Relaxed point defects in Ba2AsS3I (Pnma)

Each is one defect in a periodic cell, named by the atoms that it adds and removes. Nearby atoms may have rearranged, and its site needn't be the most stable one. Unless it was free, the lattice is the bulk crystal's, which may come from another functional.

One S vacancy (As8Ba16I8S23, charge +2), relaxed in r2SCAN+rVV10:
55
Lattice="0 6.963 -9.7023 0 -6.963 -9.7023 -12.4224 0 0" pbc="T T T"
S -3.607 -0.098 -18.672
S -1.256 1.691 -16.511
Ba -1.971 -1.735 -16.397
Ba -4.538 1.714 -16.171
I -5.434 -1.768 -15.497
S -9.818 0.022 -15.309
As -11.257 -1.654 -14.837
As -1.19 1.674 -14.267
S -2.327 -3.682 -13.853
S -2.616 0.002 -13.814
S -2.631 3.335 -13.828
I -7.075 1.904 -13.672
Ba -7.843 -1.667 -12.978
Ba -10.476 1.618 -12.666
S -11.117 -1.672 -12.591
S -4.897 -1.791 -11.729
S -4.939 5.215 -11.653
Ba -4.215 -5.264 -11.557
Ba -4.276 1.676 -11.573
Ba -1.654 -1.795 -11.278
Ba -1.769 5.125 -11.275
I -0.7 -5.315 -10.717
I -0.738 1.668 -10.596
S -8.78 -3.455 -10.465
S -8.801 0.099 -10.451
S -8.903 3.434 -10.416
As -7.407 1.805 -10
As -7.392 -5.125 -9.923
As -5.017 -1.805 -9.493
As -5.021 5.186 -9.409
S -3.605 -3.478 -9.019
S -3.605 -0.133 -9.015
S -3.584 3.51 -9.002
I -11.697 5.179 -8.792
I -11.629 -1.86 -8.548
Ba -10.755 -5.307 -8.18
Ba -10.685 1.76 -8.1
Ba -8.099 -1.667 -7.976
Ba -8.175 5.228 -7.865
S -7.461 1.764 -7.76
S -7.557 -5.022 -7.688
S -1.224 1.498 -6.874
Ba -2.093 -1.849 -6.72
Ba -4.49 1.701 -6.51
I -5.535 -1.74 -5.772
S -9.83 3.631 -5.597
S -9.729 -0.12 -5.501
As -11.647 -0.921 -4.892
As -1.153 1.442 -4.666
S -2.698 -0.053 -4.137
I -6.924 1.784 -3.929
Ba -7.83 -1.64 -3.066
S -11.207 -1.857 -3.006
Ba -10.364 1.967 -2.994
S -8.849 0.164 -0.672

One S vacancy (As8Ba16I8S23), relaxed in r2SCAN+rVV10:
55
Lattice="0 6.963 -9.7023 0 -6.963 -9.7023 -12.4224 0 0" pbc="T T T"
S -3.618 -0.063 -18.688
S -1.25 1.734 -16.521
Ba -2.002 -1.73 -16.402
Ba -4.503 1.769 -16.19
I -5.5 -1.704 -15.465
S -9.847 0.01 -15.278
As -11.285 -1.672 -14.809
As -1.181 1.745 -14.281
S -2.617 -3.539 -13.838
S -2.615 0.077 -13.838
S -2.644 3.394 -13.845
I -7.01 1.838 -13.664
Ba -7.966 -1.707 -12.93
Ba -10.451 1.87 -12.712
S -11.191 -1.66 -12.584
S -4.977 -1.721 -11.666
S -4.963 5.243 -11.673
Ba -4.252 1.74 -11.55
Ba -4.242 -5.212 -11.535
Ba -1.682 5.207 -11.367
Ba -1.714 -1.732 -11.317
I -0.722 -5.234 -10.675
I -0.722 1.724 -10.601
S -8.894 -3.57 -10.487
S -8.834 0.108 -10.431
S -8.8 3.42 -10.369
As -7.422 -5.175 -9.971
As -7.373 1.746 -9.951
As -5.004 -1.726 -9.422
As -5.052 5.233 -9.436
S -3.561 -3.391 -8.989
S -3.564 -0.067 -8.988
S -3.617 3.564 -8.999
I -11.672 -1.785 -8.779
I -11.693 5.209 -8.766
Ba -10.739 -5.217 -8.118
Ba -10.692 1.68 -8.016
Ba -8.155 -1.733 -7.931
Ba -8.199 5.226 -7.835
S -7.519 -5.088 -7.723
S -7.449 1.699 -7.712
S -1.248 1.764 -6.818
Ba -1.869 -1.722 -6.619
Ba -4.489 1.74 -6.477
I -5.473 -1.724 -5.783
S -9.745 -0.34 -5.603
S -9.847 3.599 -5.542
As -11.095 -2.16 -5.174
As -1.186 1.755 -4.58
S -2.635 0.099 -4.133
I -6.952 1.752 -3.933
Ba -7.929 -1.701 -3.193
Ba -10.452 1.586 -3.11
S -11.143 -1.916 -2.894
S -8.836 0.084 -0.67

One S vacancy (As8Ba16I8S23, charge +1, atomic moments summing to 0.5 μB), relaxed in r2SCAN+rVV10:
55
Lattice="0 6.963 -9.7023 0 -6.963 -9.7023 -12.4224 0 0" pbc="T T T"
S -3.61 -0.056 -18.675
S -1.252 1.756 -16.526
Ba -2 -1.729 -16.396
Ba -4.511 1.778 -16.188
I -5.473 -1.702 -15.484
S -9.847 -0.002 -15.295
As -11.281 -1.687 -14.824
As -1.178 1.747 -14.286
S -2.606 -3.552 -13.848
S -2.62 0.087 -13.844
S -2.615 3.414 -13.844
I -7.059 1.884 -13.676
Ba -7.919 -1.717 -12.956
Ba -10.471 1.682 -12.651
S -11.171 -1.681 -12.591
S -4.961 -1.716 -11.695
S -4.92 5.253 -11.662
Ba -4.259 1.742 -11.569
Ba -4.226 -5.219 -11.549
Ba -1.712 -1.74 -11.327
Ba -1.713 5.202 -11.326
I -0.73 -5.242 -10.693
I -0.74 1.715 -10.592
S -8.884 -3.549 -10.501
S -8.801 0.085 -10.442
S -8.852 3.398 -10.366
As -7.423 -5.156 -9.955
As -7.379 1.758 -9.955
As -5.012 -1.729 -9.456
As -5.035 5.237 -9.421
S -3.579 -3.396 -9.009
S -3.588 -0.063 -9.007
S -3.606 3.564 -8.999
I -11.699 5.194 -8.772
I -11.663 -1.785 -8.743
Ba -10.758 -5.265 -8.164
Ba -8.113 -1.724 -7.985
Ba -10.7 1.694 -8.035
Ba -8.2 5.21 -7.841
S -7.546 -5.037 -7.711
S -7.459 1.698 -7.718
S -1.241 1.732 -6.825
Ba -1.983 -1.728 -6.689
Ba -4.481 1.744 -6.479
I -5.492 -1.717 -5.78
S -9.836 3.591 -5.559
S -9.724 -0.385 -5.539
As -11.205 -1.982 -5.079
As -1.17 1.744 -4.588
S -2.602 0.076 -4.136
I -6.956 1.757 -3.933
Ba -7.831 -1.685 -3.082
Ba -10.439 1.702 -3.076
S -11.111 -1.983 -2.879
S -8.845 0.104 -0.655

One I vacancy (As8Ba16I7S24, charge +1), relaxed in r2SCAN+rVV10:
55
Lattice="0 6.963 -9.7023 0 -6.963 -9.7023 -12.4224 0 0" pbc="T T T"
S -3.608 -0.105 -18.752
S -1.232 1.737 -16.529
Ba -1.965 -1.749 -16.401
Ba -4.446 1.737 -16.26
I -5.514 -1.628 -15.449
S -9.678 -0.058 -15.21
As -11.201 -1.681 -14.815
As -1.193 1.733 -14.287
S -2.629 -3.554 -13.854
S -2.64 0.077 -13.855
S -2.634 3.394 -13.854
Ba -7.953 -1.872 -12.925
Ba -10.506 1.732 -12.701
S -11.173 -1.731 -12.577
S -4.991 -1.655 -11.685
S -4.994 5.11 -11.688
Ba -4.237 -5.223 -11.568
Ba -4.22 1.739 -11.539
Ba -1.718 -1.745 -11.336
Ba -1.722 5.222 -11.336
I -0.746 -5.227 -10.603
I -0.763 1.735 -10.625
S -8.769 0.075 -10.528
S -8.779 3.395 -10.527
S -8.84 -3.575 -10.392
As -7.352 1.738 -10.052
As -7.378 -5.22 -9.951
As -5.055 -1.718 -9.443
As -5.054 5.183 -9.446
S -3.602 -3.387 -9.043
S -3.609 -0.07 -8.976
S -3.607 3.539 -8.971
I -11.676 -1.742 -8.772
I -11.671 5.214 -8.776
Ba -10.723 1.736 -8.082
Ba -10.677 -5.224 -8.043
Ba -8.189 -1.722 -7.884
Ba -8.187 5.181 -7.885
S -7.445 1.737 -7.819
S -7.432 -5.21 -7.711
S -1.255 1.734 -6.82
Ba -1.962 -1.742 -6.697
Ba -4.5 1.733 -6.474
I -5.513 -1.865 -5.75
S -9.823 -0.08 -5.562
S -9.835 3.554 -5.557
S -9.693 -3.434 -5.501
As -11.201 -1.798 -5.111
As -1.193 1.734 -4.581
S -2.636 0.065 -4.151
I -6.949 1.735 -3.946
Ba -7.955 -1.623 -3.22
Ba -10.495 1.73 -2.998
S -11.176 -1.74 -2.873
S -8.828 0.086 -0.679

One I vacancy (As8Ba16I7S24, charge -1), relaxed in r2SCAN+rVV10:
55
Lattice="0 6.963 -9.7023 0 -6.963 -9.7023 -12.4224 0 0" pbc="T T T"
S -3.567 -0.108 -18.698
S -1.202 1.745 -16.526
Ba -1.953 -1.805 -16.371
Ba -4.43 1.727 -16.209
I -5.51 -1.642 -15.426
S -9.705 -0.132 -15.233
As -11.242 -1.748 -14.819
As -1.184 1.74 -14.288
S -2.646 -3.566 -13.807
S -2.631 0.082 -13.85
S -2.643 3.387 -13.847
Ba -8.004 -1.783 -12.907
Ba -10.465 1.763 -12.777
S -11.242 -1.842 -12.589
S -4.987 -1.651 -11.659
S -4.984 5.154 -11.659
Ba -4.221 -5.24 -11.517
Ba -4.278 1.732 -11.49
Ba -1.723 -1.74 -11.313
Ba -1.721 5.204 -11.316
As -7.478 1.718 -11.204
I -0.736 1.735 -10.652
I -0.717 -5.229 -10.568
S -8.898 0.078 -10.621
S -8.845 3.405 -10.627
S -8.741 -3.553 -10.274
As -7.331 -5.256 -9.849
As -5.031 -1.701 -9.418
As -5.026 5.189 -9.417
S -3.589 -3.385 -9.006
S -3.575 3.543 -8.958
S -3.567 -0.07 -8.949
I -11.664 -1.73 -8.773
I -11.659 5.194 -8.771
Ba -10.58 1.751 -8.152
Ba -10.566 -5.224 -8.013
Ba -8.129 -1.357 -7.89
Ba -8.133 4.894 -7.894
S -7.378 -5.324 -7.619
S -7.523 1.751 -7.527
S -1.239 1.743 -6.797
Ba -1.954 -1.698 -6.672
Ba -4.712 1.738 -6.513
I -5.513 -1.856 -5.728
S -9.666 -3.347 -5.554
S -9.861 3.515 -5.554
S -9.886 -0.024 -5.541
As -11.231 -1.759 -5.127
As -1.192 1.74 -4.565
S -2.632 0.068 -4.111
I -6.945 1.744 -3.745
Ba -7.999 -1.685 -3.215
S -11.239 -1.7 -2.896
Ba -10.451 1.758 -2.947
S -8.799 0.065 -0.621

One I vacancy (As8Ba16I7S24, atomic moments summing to 0.2 μB), loosely relaxed in r2SCAN+rVV10:
55
Lattice="0 6.963 -9.7023 0 -6.963 -9.7023 -12.4224 0 0" pbc="T T T"
S -3.606 -0.088 -18.702
S -1.241 1.736 -16.531
Ba -1.978 -1.76 -16.402
Ba -4.502 1.736 -16.169
I -5.499 -1.683 -15.458
S -9.705 -0.074 -15.231
As -11.216 -1.714 -14.825
As -1.17 1.735 -14.293
S -2.615 0.073 -13.856
S -2.61 3.401 -13.857
S -2.619 -3.559 -13.847
Ba -7.933 -1.738 -12.92
Ba -10.423 1.731 -12.722
S -11.18 -1.752 -12.588
S -4.972 -1.719 -11.677
S -4.974 5.186 -11.678
Ba -4.335 1.738 -11.625
Ba -4.223 -5.225 -11.543
Ba -1.723 -1.736 -11.332
Ba -1.725 5.209 -11.332
I -0.722 -5.225 -10.619
I -0.732 1.732 -10.644
S -8.847 0.062 -10.463
S -8.856 3.406 -10.463
S -8.813 -3.567 -10.399
As -7.402 1.737 -10.123
As -7.367 -5.223 -9.944
As -5.043 -1.731 -9.438
As -5.043 5.201 -9.439
S -3.602 -3.403 -8.996
S -3.612 -0.06 -9.01
S -3.61 3.533 -9.008
I -11.69 -1.754 -8.77
I -11.68 5.227 -8.771
Ba -10.698 1.733 -8.097
Ba -10.667 -5.228 -8.047
Ba -8.18 -1.704 -7.872
Ba -8.176 5.163 -7.87
S -7.444 1.737 -7.812
S -7.444 -5.213 -7.705
S -1.253 1.734 -6.823
Ba -1.979 -1.729 -6.7
Ba -4.525 1.736 -6.494
I -5.487 -1.804 -5.763
S -9.812 -0.076 -5.568
S -9.822 3.546 -5.564
S -9.724 -3.418 -5.524
As -11.221 -1.767 -5.12
As -1.18 1.734 -4.584
S -2.626 0.069 -4.145
I -6.945 1.737 -3.922
Ba -7.935 -1.755 -3.217
Ba -10.45 1.731 -3.001
S -11.182 -1.721 -2.883
S -8.802 0.071 -0.685

I in place of one S atom (As8Ba16I9S23, charge -1), relaxed in r2SCAN+rVV10:
56
Lattice="0 6.963 -9.7023 0 -6.963 -9.7023 -12.4224 0 0" pbc="T T T"
S -3.605 -0.101 -18.713
S -1.231 1.668 -16.542
Ba -1.997 -1.798 -16.349
Ba -4.472 1.722 -16.181
I -5.511 -1.728 -15.514
S -9.818 -0.141 -15.308
As -11.246 -1.796 -14.848
As -1.147 1.706 -14.301
S -2.767 -3.531 -13.85
S -2.58 3.381 -13.858
S -2.609 0.061 -13.847
I -6.927 1.698 -13.611
Ba -7.901 -1.803 -12.945
S -11.162 -1.766 -12.597
Ba -10.445 1.471 -12.627
S -4.998 5.178 -11.688
Ba -4.208 -5.211 -11.576
S -4.993 -1.701 -11.632
Ba -4.21 1.731 -11.545
Ba -1.751 -1.795 -11.391
Ba -1.716 5.222 -11.33
I -0.76 -5.199 -10.654
I -0.736 1.734 -10.621
S -8.89 3.35 -10.455
S -8.766 -3.587 -10.399
S -8.702 0.019 -10.388
As -7.321 -5.256 -9.969
As -7.349 1.771 -9.993
As -5.048 5.2 -9.451
As -5.036 -1.721 -9.395
S -3.619 -3.416 -8.992
S -3.568 -0.083 -8.968
S -3.607 3.538 -8.99
I -11.681 -1.758 -8.839
I -11.697 5.153 -8.766
Ba -10.705 -5.373 -8.242
Ba -10.674 1.694 -8.056
Ba -8.165 -1.766 -7.862
Ba -8.196 5.167 -7.895
S -7.404 1.8 -7.76
S -7.423 -5.29 -7.743
S -1.18 1.773 -6.793
Ba -1.907 -1.788 -6.69
Ba -4.417 1.741 -6.426
I -5.47 -1.757 -5.747
I -10.02 -3.541 -5.581
S -9.686 -0.017 -5.598
S -9.808 3.514 -5.579
As -11.776 -0.616 -4.9
As -1.037 1.714 -4.544
S -2.543 0.081 -4.126
I -6.911 1.737 -3.931
Ba -8.027 -1.746 -3.241
Ba -10.426 1.73 -3.039
S -11.258 -1.404 -2.842
S -8.766 0.052 -0.733

I in place of one S atom (As8Ba16I9S23, atomic moments summing to 0.5 μB), loosely relaxed in r2SCAN+rVV10:
56
Lattice="0 6.963 -9.7023 0 -6.963 -9.7023 -12.4224 0 0" pbc="T T T"
S -3.647 -0.087 -18.732
S -1.236 1.614 -16.544
Ba -1.99 -1.737 -16.394
Ba -4.479 1.726 -16.173
I -5.479 -1.748 -15.517
S -9.793 -0.151 -15.312
As -11.247 -1.787 -14.862
As -1.142 1.666 -14.306
S -2.609 -3.545 -13.865
S -2.525 3.388 -13.878
S -2.64 0.055 -13.829
I -6.946 1.69 -13.625
Ba -7.874 -1.799 -12.958
S -11.16 -1.791 -12.604
Ba -10.436 1.396 -12.613
S -4.956 -1.815 -11.666
S -5 5.135 -11.689
Ba -4.217 -5.172 -11.556
Ba -4.22 1.765 -11.566
Ba -1.724 -1.754 -11.338
Ba -1.762 5.241 -11.319
I -0.762 -5.19 -10.657
I -0.742 1.743 -10.633
S -8.928 3.337 -10.461
S -8.791 -3.561 -10.407
S -8.677 -0.004 -10.383
As -7.331 -5.212 -9.951
As -7.365 1.777 -9.993
As -5.043 -1.778 -9.428
As -5.054 5.18 -9.45
S -3.576 -3.413 -8.966
S -3.64 -0.081 -9.01
S -3.582 3.547 -8.989
I -11.684 -1.746 -8.775
I -11.71 5.158 -8.794
Ba -10.715 -5.382 -8.225
Ba -10.701 1.699 -8.081
Ba -8.167 -1.784 -7.86
Ba -8.191 5.142 -7.889
S -7.443 1.81 -7.758
S -7.443 -5.201 -7.725
S -1.249 1.712 -6.832
Ba -1.98 -1.726 -6.704
Ba -4.477 1.744 -6.473
I -5.501 -1.758 -5.75
S -9.702 0.009 -5.555
S -9.835 3.505 -5.597
I -10.044 -3.555 -5.528
As -11.668 -0.788 -4.89
As -1.156 1.699 -4.589
S -2.653 0.08 -4.135
I -6.912 1.732 -3.923
Ba -7.991 -1.746 -3.193
Ba -10.409 1.827 -2.991
S -11.257 -1.308 -2.791
S -8.75 0.069 -0.702

I in place of one S atom (As8Ba16I9S23, charge +1), relaxed in r2SCAN+rVV10:
56
Lattice="0 6.963 -9.7023 0 -6.963 -9.7023 -12.4224 0 0" pbc="T T T"
S -3.654 -0.083 -18.721
S -1.228 1.622 -16.534
Ba -1.981 -1.712 -16.406
Ba -4.493 1.737 -16.169
I -5.456 -1.75 -15.512
S -9.784 -0.083 -15.307
As -11.246 -1.729 -14.865
As -1.136 1.648 -14.292
S -2.524 -3.587 -13.884
S -2.495 3.386 -13.872
S -2.645 0.048 -13.827
I -6.982 1.746 -13.613
Ba -7.843 -1.771 -12.97
S -11.152 -1.776 -12.607
Ba -10.449 1.363 -12.541
S -4.934 -1.837 -11.697
S -4.975 5.135 -11.676
Ba -4.225 -5.2 -11.565
Ba -4.228 1.76 -11.574
Ba -1.716 -1.75 -11.326
Ba -1.776 5.215 -11.301
I -0.765 -5.204 -10.695
I -0.749 1.736 -10.621
S -8.941 3.36 -10.451
S -8.81 -3.518 -10.421
S -8.64 0.012 -10.388
As -7.361 1.814 -9.985
As -7.348 -5.151 -9.932
As -5.042 -1.803 -9.46
As -5.042 5.169 -9.433
S -3.576 -3.435 -8.986
S -3.658 -0.095 -9.029
S -3.566 3.54 -8.985
I -11.7 5.173 -8.802
I -11.673 -1.755 -8.744
Ba -10.74 -5.371 -8.271
Ba -10.703 1.728 -8.092
Ba -8.129 -1.747 -7.891
Ba -8.18 5.177 -7.884
S -7.451 1.831 -7.75
S -7.489 -5.111 -7.7
S -1.234 1.61 -6.846
Ba -2.028 -1.739 -6.732
Ba -4.477 1.73 -6.487
I -5.495 -1.749 -5.75
S -9.829 3.565 -5.615
I -10.143 -3.506 -5.485
S -9.708 0.006 -5.54
As -11.471 -1.162 -4.942
As -1.159 1.645 -4.611
S -2.654 0.04 -4.139
I -6.908 1.746 -3.92
Ba -7.909 -1.711 -3.129
Ba -10.395 1.892 -3.001
S -11.233 -1.284 -2.793
S -8.748 0.111 -0.69

One interstitial As atom (As9Ba16I8S24, charge +3), loosely relaxed in r2SCAN+rVV10:
57
Lattice="0 6.963 -9.7023 0 -6.963 -9.7023 -12.4224 0 0" pbc="T T T"
S -4.603 0.161 -18.706
As -6.715 0.1 -17.945
S -1.218 1.54 -16.563
Ba -1.934 -1.688 -16.371
Ba -4.278 1.972 -15.951
I -5.438 -1.839 -15.446
S -9.604 -0.19 -15.328
As -11.301 -1.603 -14.795
As -1.097 1.622 -14.318
S -2.412 -3.488 -13.869
S -2.389 3.423 -13.91
S -2.644 0.076 -13.82
I -6.895 1.704 -13.674
Ba -7.949 -1.728 -12.939
Ba -10.391 1.726 -12.764
S -11.166 -1.534 -12.578
S -4.904 5.009 -11.76
Ba -4.133 -4.964 -11.692
S -4.965 -1.781 -11.669
Ba -4.176 1.728 -11.555
Ba -1.58 5.191 -11.458
Ba -1.671 -1.693 -11.299
I -0.722 1.761 -10.705
I -0.819 -5.341 -10.529
S -8.808 0.077 -10.481
S -9.103 -3.555 -10.449
S -8.789 3.401 -10.442
As -7.254 -4.636 -10.237
As -7.363 1.713 -10.019
As -5.204 4.869 -9.603
As -5.02 -1.763 -9.421
S -3.528 -3.388 -8.969
S -3.644 -0.039 -9.002
S -3.427 3.72 -9.004
I -11.687 -1.809 -8.769
I -11.616 5.236 -8.821
Ba -10.85 1.632 -8.145
Ba -10.705 -5.272 -7.975
Ba -8.215 -1.555 -7.866
S -7.185 -4.705 -7.825
S -7.449 1.576 -7.753
Ba -8.406 4.5 -7.566
S -1.307 1.686 -6.856
Ba -1.945 -1.605 -6.719
Ba -4.487 1.766 -6.472
I -5.459 -1.673 -5.8
S -9.747 -3.389 -5.586
S -9.788 -0.037 -5.588
S -10.276 3.393 -5.455
As -11.191 -1.723 -5.124
As -1.158 1.679 -4.619
S -2.704 0.114 -4.138
I -7.032 1.731 -3.841
Ba -7.864 -1.824 -3.309
Ba -10.572 1.6 -2.995
S -11.043 -1.685 -2.874
S -8.009 0.144 -0.473

One interstitial As atom (As9Ba16I8S24, charge +1), loosely relaxed in r2SCAN+rVV10:
57
Lattice="0 6.963 -9.7023 0 -6.963 -9.7023 -12.4224 0 0" pbc="T T T"
S -3.445 -0.15 -18.653
As -0.189 0.303 -17.097
Ba -4.413 1.687 -16.204
S -10.832 0.049 -15.63
I -5.52 -1.796 -15.549
As -11.465 -1.996 -14.772
As -1.234 1.867 -14.096
S -2.502 0.04 -14.024
S -2.639 -3.611 -13.786
I -7.033 1.629 -13.754
S -2.801 3.412 -13.759
Ba -7.79 -1.74 -12.897
Ba -10.462 1.824 -12.741
S -11.1 -1.696 -12.603
S -4.892 -1.744 -11.671
S -4.999 5.419 -11.683
Ba -4.291 1.566 -11.624
Ba -4.174 -5.263 -11.502
Ba -1.683 -1.757 -11.351
Ba -1.763 5.171 -11.326
I -0.645 -5.17 -10.67
I -0.771 1.65 -10.655
S -8.855 0.11 -10.475
S -8.716 3.426 -10.461
S -8.484 -3.457 -10.411
As -7.29 -5.326 -9.993
As -7.35 1.718 -10.024
As -5.058 5.301 -9.457
As -4.994 -1.753 -9.423
S -3.82 3.456 -9.137
S -3.553 -3.404 -8.971
S -3.575 -0.073 -8.992
I -11.67 4.823 -8.94
I -11.672 -1.597 -8.79
Ba -10.401 -4.747 -8.316
Ba -10.666 1.711 -8.073
Ba -8.255 5.326 -7.958
S -7.366 -5.406 -7.756
Ba -8.11 -1.52 -7.849
S -7.446 1.714 -7.776
S -1.241 1.657 -6.795
Ba -2.131 4.782 -6.775
Ba -1.984 -1.606 -6.665
S -1.092 -4.678 -6.629
Ba -4.541 1.697 -6.48
I -5.461 -1.777 -5.77
S -9.671 -3.324 -5.587
S -9.663 3.749 -5.575
S -9.837 -0.001 -5.502
As -11.218 -1.744 -5.135
As -1.162 1.721 -4.541
S -2.575 0.055 -4.082
I -6.904 1.758 -3.914
Ba -7.928 -1.694 -3.245
Ba -10.381 1.873 -3.033
S -11.194 -1.842 -2.903
S -8.917 0.159 -0.778

One interstitial As atom (As9Ba16I8S24, charge -1), loosely relaxed in r2SCAN+rVV10:
57
Lattice="0 6.963 -9.7023 0 -6.963 -9.7023 -12.4224 0 0" pbc="T T T"
S -3.633 -0.153 -18.669
S -1.283 1.626 -16.492
Ba -2.027 -1.772 -16.378
Ba -4.533 1.688 -16.179
I -5.506 -1.751 -15.448
S -9.995 -0.078 -15.18
As -11.367 -1.829 -14.792
As -1.229 1.666 -14.257
S -2.624 -3.65 -13.863
S -2.652 -0.008 -13.797
S -2.683 3.326 -13.836
I -7.009 1.804 -13.694
Ba -7.981 -1.699 -12.876
Ba -10.524 1.88 -12.759
S -11.302 -1.988 -12.579
S -4.939 -2.09 -11.683
S -5.008 5.165 -11.649
Ba -4.238 -5.317 -11.506
Ba -4.332 1.624 -11.543
Ba -1.774 -1.853 -11.296
Ba -1.773 5.134 -11.313
I -0.745 -5.342 -10.648
I -0.781 1.644 -10.622
As -9.335 -0.103 -10.471
S -8.767 -3.599 -10.382
S -8.867 3.403 -10.363
S -7.136 0.276 -10.324
As -7.408 -5.326 -9.963
As -6.975 2.55 -9.642
As -5.059 -1.952 -9.444
As -5.069 5.11 -9.404
S -3.686 -0.207 -9.023
S -3.568 3.483 -8.983
S -3.531 -3.542 -8.936
I -11.753 5.197 -8.765
I -11.83 -1.88 -8.726
Ba -10.738 -5.235 -8.07
Ba -10.737 1.768 -8.056
Ba -8.219 -1.668 -7.953
Ba -8.287 5.331 -7.779
S -7.494 -5.34 -7.72
S -7.471 2.156 -7.525
S -1.283 1.599 -6.826
Ba -2.056 -1.79 -6.669
Ba -4.505 1.694 -6.447
I -5.529 -1.739 -5.803
S -9.825 -3.37 -5.626
S -9.851 -0.056 -5.554
S -9.844 3.569 -5.574
As -11.285 -1.732 -5.151
As -1.185 1.647 -4.588
S -2.632 -0.004 -4.109
I -6.955 1.708 -3.879
Ba -7.969 -1.743 -3.229
Ba -10.449 1.766 -3.005
S -11.221 -1.781 -2.904
S -8.907 0.026 -0.723

One interstitial As atom (As9Ba16I8S24, atomic moments summing to 0.5 μB), loosely relaxed in r2SCAN+rVV10:
57
Lattice="0 6.963 -9.7023 0 -6.963 -9.7023 -12.4224 0 0" pbc="T T T"
S -3.664 -0.135 -18.666
S -1.29 1.648 -16.507
Ba -2.019 -1.755 -16.379
Ba -4.531 1.709 -16.169
I -5.489 -1.735 -15.465
S -9.932 -0.069 -15.178
As -11.335 -1.78 -14.787
As -1.219 1.679 -14.273
S -2.61 -3.626 -13.857
S -2.65 0.016 -13.808
S -2.651 3.351 -13.838
I -7.01 1.775 -13.646
Ba -7.929 -1.794 -12.933
Ba -10.546 1.888 -12.762
S -11.254 -1.893 -12.56
S -4.941 -2.039 -11.688
S -4.987 5.163 -11.657
Ba -4.239 -5.294 -11.514
Ba -4.274 1.684 -11.548
Ba -1.771 -1.818 -11.303
Ba -1.758 5.161 -11.309
I -0.747 -5.319 -10.642
I -0.774 1.67 -10.604
As -9.459 -0.239 -10.454
S -8.781 -3.625 -10.425
S -8.92 3.373 -10.365
S -7.324 0.186 -10.31
As -7.404 -5.327 -9.972
As -7.029 2.487 -9.7
As -5.056 -1.941 -9.449
As -5.062 5.113 -9.415
S -3.727 -0.172 -9.025
S -3.555 3.502 -8.978
S -3.524 -3.515 -8.947
I -11.746 5.193 -8.753
I -11.795 -1.862 -8.712
Ba -10.764 -5.283 -8.08
Ba -10.755 1.791 -8.006
Ba -8.19 -1.891 -7.877
Ba -8.268 5.317 -7.787
S -7.505 -5.273 -7.723
S -7.445 2.146 -7.563
S -1.28 1.622 -6.823
Ba -2.06 -1.759 -6.672
Ba -4.494 1.707 -6.443
I -5.524 -1.744 -5.78
S -9.883 -3.411 -5.618
S -9.787 -0.094 -5.579
S -9.844 3.575 -5.547
As -11.281 -1.716 -5.155
As -1.186 1.661 -4.582
S -2.636 0.015 -4.107
I -6.951 1.697 -3.897
Ba -7.953 -1.755 -3.212
Ba -10.454 1.728 -3.01
S -11.209 -1.766 -2.909
S -8.887 0.009 -0.707

One interstitial As atom (As9Ba16I8S24, charge +2, atomic moments summing to 0.6 μB), loosely relaxed in r2SCAN+rVV10:
57
Lattice="0 6.963 -9.7023 0 -6.963 -9.7023 -12.4224 0 0" pbc="T T T"
S -3.411 -0.173 -18.642
As -0.38 0.335 -16.985
Ba -4.429 1.697 -16.225
S -11.022 0.119 -15.577
I -5.494 -1.787 -15.525
As -11.505 -2.058 -14.792
S -2.409 0.05 -14.082
As -1.192 1.906 -14.065
S -2.622 -3.611 -13.76
I -7.034 1.627 -13.764
S -2.797 3.404 -13.798
Ba -7.779 -1.743 -12.873
S -11.12 -1.703 -12.65
Ba -10.428 1.87 -12.717
S -4.874 -1.742 -11.674
S -4.978 5.411 -11.685
Ba -4.296 1.558 -11.637
Ba -4.168 -5.267 -11.49
Ba -1.677 -1.76 -11.334
Ba -1.755 5.16 -11.342
I -0.769 1.674 -10.664
I -0.623 -5.242 -10.589
S -8.866 0.112 -10.471
S -8.718 3.434 -10.476
S -8.483 -3.466 -10.382
As -7.28 -5.339 -9.987
As -7.357 1.72 -10.031
As -5.042 5.293 -9.464
As -4.983 -1.756 -9.426
S -3.851 3.424 -9.137
S -3.525 -3.397 -8.974
S -3.581 -0.058 -9.001
I -11.669 4.92 -8.91
I -11.665 -1.63 -8.803
Ba -10.36 -4.791 -8.332
Ba -10.676 1.722 -8.089
Ba -8.184 5.272 -7.987
Ba -8.1 -1.501 -7.846
S -7.464 1.74 -7.782
S -7.365 -5.449 -7.749
S -1.237 1.656 -6.778
Ba -2.178 4.691 -6.793
S -1.037 -4.583 -6.651
Ba -1.991 -1.541 -6.684
Ba -4.584 1.662 -6.472
I -5.454 -1.781 -5.778
S -9.678 -3.331 -5.613
S -9.669 3.776 -5.603
S -9.832 -0.001 -5.522
As -11.216 -1.741 -5.153
As -1.156 1.714 -4.52
S -2.579 0.059 -4.069
I -6.916 1.764 -3.903
Ba -7.913 -1.691 -3.259
Ba -10.372 1.845 -3.041
S -11.183 -1.831 -2.918
S -8.902 0.145 -0.78
